Relaxed structures: amorphous In43Zn30Sn14Zr13 oxide

A learned potential made each cell by melting and quenching, and DFT then relaxed it at 0 K.

A cell of the glass, with its volume free (In18O61Sn6Zn12Zr5), relaxed in r2SCAN+rVV10:
102
Lattice="10.8614 0 0 0 10.8614 0 0 0 10.8614" pbc="T T T"
O 8.737 0.16 0.145
O 8.244 7.812 0.155
O 2.864 4.404 0.295
O 5.238 6.387 0.444
O 0.9 10.089 0.599
O 0.013 2.106 0.799
O 8.022 5.092 0.77
O 2.541 7.149 0.801
O 5.94 0.665 0.927
O 3.064 1.729 0.927
In 7.331 9.677 0.908
O 5.416 3.538 1.012
O 8.229 2.569 1.149
O 0.367 4.91 1.178
Zn 0.805 8.168 1.194
In 4.578 8.113 1.711
In 1.576 3.158 1.773
O 3.67 9.925 1.835
In 4.293 5.172 1.877
Zr 8.071 6.811 1.97
In 9.423 1.012 2.095
O 10.107 7.38 2.204
In 4.751 1.864 2.318
O 6.571 8.325 2.384
In 1.867 10.826 2.436
Zr 7.468 3.74 2.587
O 8.861 9.962 2.783
O 3.32 3.721 2.921
O 6.33 5.559 2.877
Zn 0.006 5.527 3.024
O 8.918 5.077 3.198
O 1.221 8.909 3.211
O 3.794 6.891 3.291
O 0.264 0.971 3.373
O 3.193 1.181 3.625
O 6.044 2.803 3.688
O 8.66 2.285 3.765
O 0.796 3.695 3.771
Sn 10.073 8.709 3.81
O 8.455 7.556 4.243
Zn 6.91 8.914 4.343
Sn 2.376 7.721 4.447
Zn 5.388 6.235 4.466
O 6.421 10.769 4.506
O 0.624 6.644 4.565
Zr 10.45 2.368 4.844
In 2.737 3.306 4.884
In 4.451 0.256 4.976
Zn 8.587 5.74 5.006
O 3.316 9.368 5.113
Zn 7.585 1.222 5.245
Zn 5.765 3.649 5.438
O 5.871 7.743 5.447
O 4.27 4.941 5.462
O 10.483 9.364 5.643
O 4.231 2.238 5.919
O 9.716 4.105 5.945
O 7.123 5.153 6.08
O 9.315 1.094 6.153
O 1.021 1.693 6.179
Zn 0.25 5.488 6.257
O 1.75 4.338 6.507
O 2.525 7.318 6.455
O 6.821 2.49 6.664
Zn 0.532 8.085 6.861
Sn 10.704 0.027 7.119
O 4.545 10.777 7.057
In 6.543 6.878 7.218
Sn 3.398 9.146 7.211
In 3.454 5.335 7.363
O 1.512 9.73 7.405
In 8.251 3.894 7.481
O 10.247 6.73 7.45
Zr 5.119 1.763 7.759
In 1.308 2.883 8.035
O 5.014 8.268 7.957
O 7.726 8.409 8.028
O 3.375 3.376 8.397
O 5.254 5.752 8.523
Zn 6.346 9.601 8.567
O 6.561 0.566 8.695
O 0.295 1.212 8.717
O 8.057 5.74 8.749
O 10.167 9.492 8.662
O 2.568 6.371 8.92
Zr 9.215 7.571 9.075
O 8.621 2.978 9.284
O 3.92 1.183 9.38
O 5.855 3.116 9.387
O 0.455 4.311 9.392
O 3.051 9.201 9.411
Zn 1.125 9.156 9.543
In 4.215 7.384 9.729
In 6.555 5.055 10.097
O 0.192 7.385 10.211
In 7.302 1.644 10.301
Sn 4.001 2.965 10.334
Zn 10.625 0.464 10.39
Sn 1.453 5.779 10.45
O 5.551 9.036 10.63
In 9.77 3.773 10.815
In 4.088 10.586 10.756

A cell of the glass, with its volume free (In16O58Sn5Zn12Zr6), relaxed in r2SCAN+rVV10:
97
Lattice="10.703 0 0 0 10.703 0 0 0 10.703" pbc="T T T"
O 9.86 0.312 0.047
O 2.415 2.394 0.284
Zn 8.102 9.87 0.441
In 0.458 9.477 0.468
O 2.982 5.152 0.679
Sn 3.273 0.459 0.796
O 4.186 9.333 0.846
O 0.26 5.457 0.982
O 9.343 8.26 1.006
Zr 7.392 7.01 1.086
O 7.285 0.932 1.264
O 1.486 7.841 1.303
In 9.22 1.849 1.371
Sn 1.347 3.771 1.441
O 5.525 6.777 1.841
O 8.117 3.487 2.047
O 1.699 10.555 2.027
In 6.12 2.608 2.159
O 6.99 9.036 2.209
O 4.334 1.307 2.328
Zr 10.496 6.996 2.423
Zn 5.033 8.637 2.431
O 0.033 2.843 2.65
In 4.102 5.473 2.599
O 8.518 6.335 2.721
O 2.732 3.852 2.911
O 9.462 0.404 3.028
Zn 2.236 8.74 3.056
Zn 0.577 0.955 3.324
O 5.712 4.329 3.429
O 2.758 6.804 3.397
Zr 7.637 10.465 3.544
Zr 9.101 4.301 3.585
O 0.416 8.386 3.734
O 0.025 5.5 3.799
O 6.871 1.664 3.918
O 3.864 9.29 3.994
Zn 3.79 0.544 4.085
Zn 7.625 7.295 4.283
O 8.448 8.954 4.623
O 1.789 1.31 4.754
In 2.786 3.196 4.858
O 5.807 7.183 5.007
O 8.117 5.558 5.139
O 5.963 10.279 5.118
O 9.498 3.286 5.266
Zr 5.969 5.084 5.349
In 2.157 6.32 5.261
O 3.965 4.91 5.464
O 4.246 1.812 5.607
In 10.202 8.743 5.618
Sn 6.252 1.524 5.842
O 1.454 4.437 5.943
Sn 4.803 8.786 5.867
O 6.79 3.459 6.276
In 10.006 5.129 6.254
O 8.028 0.768 6.355
O 0.37 6.924 6.364
Zn 0.982 0.86 6.478
O 3.292 7.48 6.609
O 1.033 9.662 6.557
In 8.926 2.469 7.14
O 3.725 10.07 7.144
O 8.957 8.587 7.478
O 6.06 5.688 7.569
O 5.721 8.47 7.664
O 10.173 0.88 7.84
In 3.898 1.235 7.926
O 5.852 1.786 7.932
O 2.006 1.989 7.877
O 10.443 3.749 7.909
In 1.885 4.085 7.933
Zn 4.27 6.344 7.972
Zn 8.454 10.397 7.963
O 9.023 5.933 8.109
In 7.381 7.287 8.089
In 2.257 8.906 8.051
Zn 10.338 7.365 8.223
In 6.194 3.825 8.53
O 3.896 4.325 8.57
O 8.141 3.234 9.013
O 1.017 5.482 9.188
O 3.485 7.531 9.359
O 0.809 8.139 9.445
In 0.6 1.422 9.497
O 7.224 10.381 9.469
Zr 9.591 4.641 9.728
In 5.249 9.202 9.66
O 4.522 0.594 9.867
O 1.932 10.517 9.906
O 6.775 7.812 10.047
Zn 6.431 1.35 10.074
Zn 3.879 3.645 10.442
Sn 1.988 6.677 10.462
O 10.55 3.012 10.668
O 5.704 3.156 10.686
O 8.126 5.552 10.674

A cell of the glass, with its volume free (In18O61Sn6Zn12Zr5), relaxed in r2SCAN+rVV10:
102
Lattice="10.8995 0 0 0 10.8995 0 0 0 10.8995" pbc="T T T"
O 9.634 8.675 0.216
O 0.676 10.869 0.21
Zr 10.838 6.98 0.334
Sn 5.087 8.398 0.38
O 0.478 2.84 0.654
In 6.029 3.755 0.855
O 1.608 5.426 0.856
In 2.285 9.947 1.123
O 6.142 1.612 1.155
O 8.203 10.674 1.211
O 6.744 8.041 1.449
Zn 4.238 1.238 1.596
O 4.507 6.775 1.635
O 8.99 3.585 1.667
O 9.462 6.649 1.692
O 1.17 8.064 1.686
O 4.587 9.88 1.669
Zn 2.645 6.839 1.931
Zr 8.625 8.763 2.02
O 4.276 3.302 2.12
Zn 2.556 4.187 2.072
O 6.668 5.047 2.354
Sn 10.545 2.64 2.495
O 2.756 0.372 2.749
In 7.374 1.016 2.848
Sn 5.979 6.828 2.99
In 8.691 5.232 3.089
O 10.168 9.238 3.156
O 9.576 1.18 3.307
O 1.484 2.981 3.313
O 2.593 5.585 3.655
O 7.838 7.315 3.715
In 4.258 9.902 3.728
O 7.79 10.076 3.745
O 7.244 2.853 3.87
In 0.822 8.25 3.923
O 2.884 8.244 3.859
O 5.508 0.72 4.045
In 5.294 3.543 3.967
O 10.002 3.816 4.134
O 10.805 6.423 4.336
In 2.155 1.287 4.506
O 5.294 8.149 4.476
O 5.178 5.563 4.635
In 0.939 4.62 4.712
In 9.757 10.578 4.752
O 0.942 10.395 4.972
O 3.873 2.601 5.235
Zr 3.38 6.76 5.219
O 8.068 5.221 5.305
In 7.166 8.863 5.265
Zn 9.336 6.793 5.502
In 8.48 3.099 5.607
O 3.52 10.786 5.619
O 9.236 8.838 5.885
Sn 5.163 1.08 6.044
O 1.248 2.264 6.162
O 1.827 7.822 6.248
O 9.276 1.085 6.338
O 2.139 5.135 6.321
In 6.362 5.782 6.429
O 6.576 2.508 6.506
In 1.947 9.868 6.74
O 6.27 10.322 6.676
In 2.902 3.224 7.138
O 4.486 6.924 7.055
O 7.092 7.693 7.082
O 9.779 3.561 7.269
Zn 0.989 6.464 7.434
O 9.975 6.608 7.398
Zn 7.946 0.3 7.539
O 4.686 4.37 7.465
Sn 10.799 1.873 7.666
Zn 8.979 8.226 7.772
O 4.32 1.673 7.883
In 5.459 8.711 8.003
O 7.225 4.837 8.055
O 0.65 10.867 8.087
O 3.437 9.494 8.207
Zn 9.134 5.118 8.276
Zr 6.172 3.147 8.539
O 6.872 1.253 8.813
O 1.496 2.927 8.846
O 8.673 9.829 8.776
Zr 4.249 5.732 8.917
O 2.272 6.07 8.983
Zn 4.051 0.238 9.219
Zn 2.333 8.185 9.184
O 9.835 1.469 9.44
O 0.45 8.234 9.406
O 5.39 7.207 9.626
Sn 10.411 10.079 9.752
O 5.613 9.865 9.867
O 4.833 4.127 10.027
Zn 1.278 4.515 10.039
O 10.252 5.197 9.98
O 7.409 3.415 10.23
Zn 1.533 1.632 10.447
In 7.07 0.323 10.571
In 9.441 3.261 10.554
O 3.242 0.831 10.834
O 3.131 8.42 10.863

A cell of the glass, with its volume free (In18O61Sn6Zn12Zr5), relaxed in r2SCAN+rVV10:
102
Lattice="10.899 0 0 0 10.899 0 0 0 10.899" pbc="T T T"
O 9.474 6.257 0.231
In 0.575 6.785 0.31
O 8.968 2.984 0.438
O 5.735 6.781 0.39
O 2.185 5.507 0.478
O 7.1 0.157 0.648
O 2.184 0.328 0.637
Zn 3.678 6.81 0.668
O 8.199 8.476 0.708
O 10.339 0.388 1.024
Zr 6.289 8.791 1.04
O 5.746 3.365 1.082
Zn 3.468 9.949 1.158
Zr 3.38 3.744 1.294
O 0.684 8.689 1.544
Sn 5.696 1.316 1.615
Zn 1.011 1.682 1.572
In 6.134 5.432 2.025
O 3.329 8.146 2.045
In 9.015 7.003 2.138
O 4.067 5.392 2.222
O 5.165 10.248 2.26
O 3.947 1.955 2.35
O 8.105 5.175 2.441
In 8.534 3.137 2.462
O 1.781 3.385 2.596
O 0.165 6.345 2.652
O 6.13 7.694 2.721
In 10.319 10.04 2.781
O 6.881 1.927 3.2
Sn 1.637 7.792 3.257
O 0.946 0.809 3.426
O 8.793 8.621 3.387
O 9.222 0.589 3.849
O 9.946 3.296 3.936
Zr 4.768 8.732 3.903
In 2.705 1.87 3.984
O 5.944 4.866 4.114
Zn 3.872 5.267 4.145
In 0.557 4.785 4.159
O 0.317 8.806 4.4
O 2.859 9.12 4.371
O 2.167 6.171 4.454
In 7.398 0.321 4.735
Zn 5.928 3.051 4.755
Sn 10.636 1.608 4.932
O 3.925 3.469 4.997
O 5.669 10.079 5.001
O 4.689 7.028 5.094
In 9.436 7.948 5.279
O 1.214 3.015 5.414
Sn 6.325 5.883 5.806
O 10.452 6.051 5.782
Zn 1.622 9.607 5.828
O 3.146 1.038 5.866
O 7.49 7.44 5.888
O 6.415 1.701 6.012
O 0.419 0.142 6.224
O 7.491 4.335 6.292
O 8.068 10.071 6.345
Zn 4.893 0.5 6.438
Zn 3.259 6.542 6.461
O 9.383 1.645 6.571
Sn 2.927 2.941 6.708
Zn 9.161 5.1 6.892
O 2.2 8.058 7.122
O 10.205 8.704 7.084
Zn 6.745 8.825 7.095
Zn 7.745 2.603 7.276
O 2.627 4.883 7.307
O 5.113 5.907 7.38
Zr 9.662 10.595 7.46
In 0.35 7.078 7.809
O 5.163 9.981 7.77
O 4.285 2.313 8.148
Zn 10.747 2.36 8.072
O 9.381 3.627 8.238
O 1.681 2.669 8.305
O 9.194 6.397 8.382
In 3.551 8.882 8.669
O 6.663 7.897 8.89
O 7.239 1.717 9.037
O 2.193 10.37 8.979
O 10.459 0.718 9.173
O 8.311 10.091 9.153
Zr 2.32 4.575 9.339
O 0.689 5.659 9.281
Sn 5.553 6.244 9.307
O 6.911 4.77 9.504
O 3.602 6.985 9.49
In 6.205 10.748 9.453
In 2.904 1.309 9.607
In 8.712 8.001 9.609
In 5.719 3.059 9.695
O 0.035 8.32 9.756
In 8.967 4.692 9.92
O 4.259 4.553 10.116
In 8.817 1.026 10.529
In 0.659 10.145 10.517
O 4.842 1.256 10.567
O 4.809 9.384 10.558
O 2.141 2.959 10.75

A cell of the glass, with its volume free (In18O61Sn5Zn12Zr6), relaxed in r2SCAN+rVV10:
102
Lattice="11.0056 0 0 0 11.0056 0 0 0 11.0056" pbc="T T T"
O 3.658 3.226 0.138
O 6.068 5.55 0.373
O 5.707 0.533 0.522
In 1.225 7.438 0.478
O 5.481 8.426 0.588
In 9.432 9.62 0.554
O 3.102 6.182 0.799
O 8.517 4.971 0.917
O 8.264 0.256 1.301
O 1.172 0.766 1.298
Zn 5.094 2.328 1.26
O 0.823 4.353 1.308
O 2.728 8.726 1.316
Zr 1.958 2.704 1.392
Zn 2.944 10.65 1.492
O 8.118 8.297 1.553
Zn 8.168 2.217 1.79
O 10.764 6.797 1.835
In 6.578 9.885 1.841
Sn 10.062 4.923 2.198
In 6.929 5.194 2.328
In 4.151 7.384 2.256
O 10.545 9.481 2.342
O 9.671 2.989 2.529
O 6.492 3.057 2.525
O 3.629 2.574 2.57
Sn 9.634 7.887 3.141
In 0.517 0.088 3.181
O 3.253 0.065 3.337
O 5.31 5.929 3.311
O 5.341 8.912 3.258
O 1.191 2.177 3.487
O 8.602 6.08 3.465
Zn 1.761 5.336 3.816
O 2.754 6.948 3.838
O 6.708 0.177 3.873
O 10.984 4.741 4.096
O 9.951 0.721 4.384
O 8.434 8.845 4.422
Sn 4.806 10.411 4.431
Zr 2.95 2.154 4.502
In 6.432 2.291 4.482
In 10.145 2.809 4.58
O 0.006 7.457 4.629
O 2.885 4.141 4.842
O 1.025 10.017 4.899
Zn 8.38 10.725 4.921
O 8.151 3.218 5.113
In 4.471 5.435 5.19
Zr 1.834 8.249 5.225
O 4.765 1.214 5.354
Zn 10.502 5.869 5.623
In 7.635 7.443 5.625
O 3.793 9.369 5.822
O 5.58 3.673 5.944
O 2.115 1.145 6.019
O 6.037 6.345 6.239
In 0.098 0.386 6.316
Zn 7.416 4.551 6.376
O 3.303 6.653 6.524
O 10.725 2.481 6.6
O 8.791 5.967 6.617
O 9.004 0.088 6.802
O 6.739 8.931 6.821
O 1.418 8.271 7.111
In 4.935 7.937 7.33
In 3.059 10.86 7.33
O 0.337 5.743 7.354
In 5.651 2.59 7.786
O 7.599 3.418 8.027
In 9.408 2.413 8.129
O 9.684 8.277 8.141
In 8.158 9.734 8.078
Zr 2.057 6.482 8.165
O 1.057 10.845 8.178
O 3.869 1.622 8.324
Sn 9.703 6.287 8.532
O 4.375 9.69 8.492
Zn 0.428 8.981 8.637
O 6.492 0.795 8.697
O 2.597 4.752 9.096
O 4.396 6.904 9.154
Zn 2.79 2.834 9.275
O 5.548 4.089 9.279
O 9.596 4.266 9.294
O 7.902 6.46 9.49
O 9.509 0.942 9.634
O 2.044 7.974 9.572
Zn 4.728 0.389 9.713
O 0.218 6.273 9.942
Zr 7.478 4.463 10.033
O 7.787 9.694 10.12
In 0.821 0.43 10.2
O 1.147 2.52 10.272
Zn 0.348 4.34 10.253
In 3.811 8.758 10.329
Sn 7.56 0.751 10.394
Zr 4.229 5.23 10.402
O 0.16 9.442 10.572
O 3.027 10.889 10.568
Zn 7.061 7.473 10.929
O 7.502 2.651 10.969
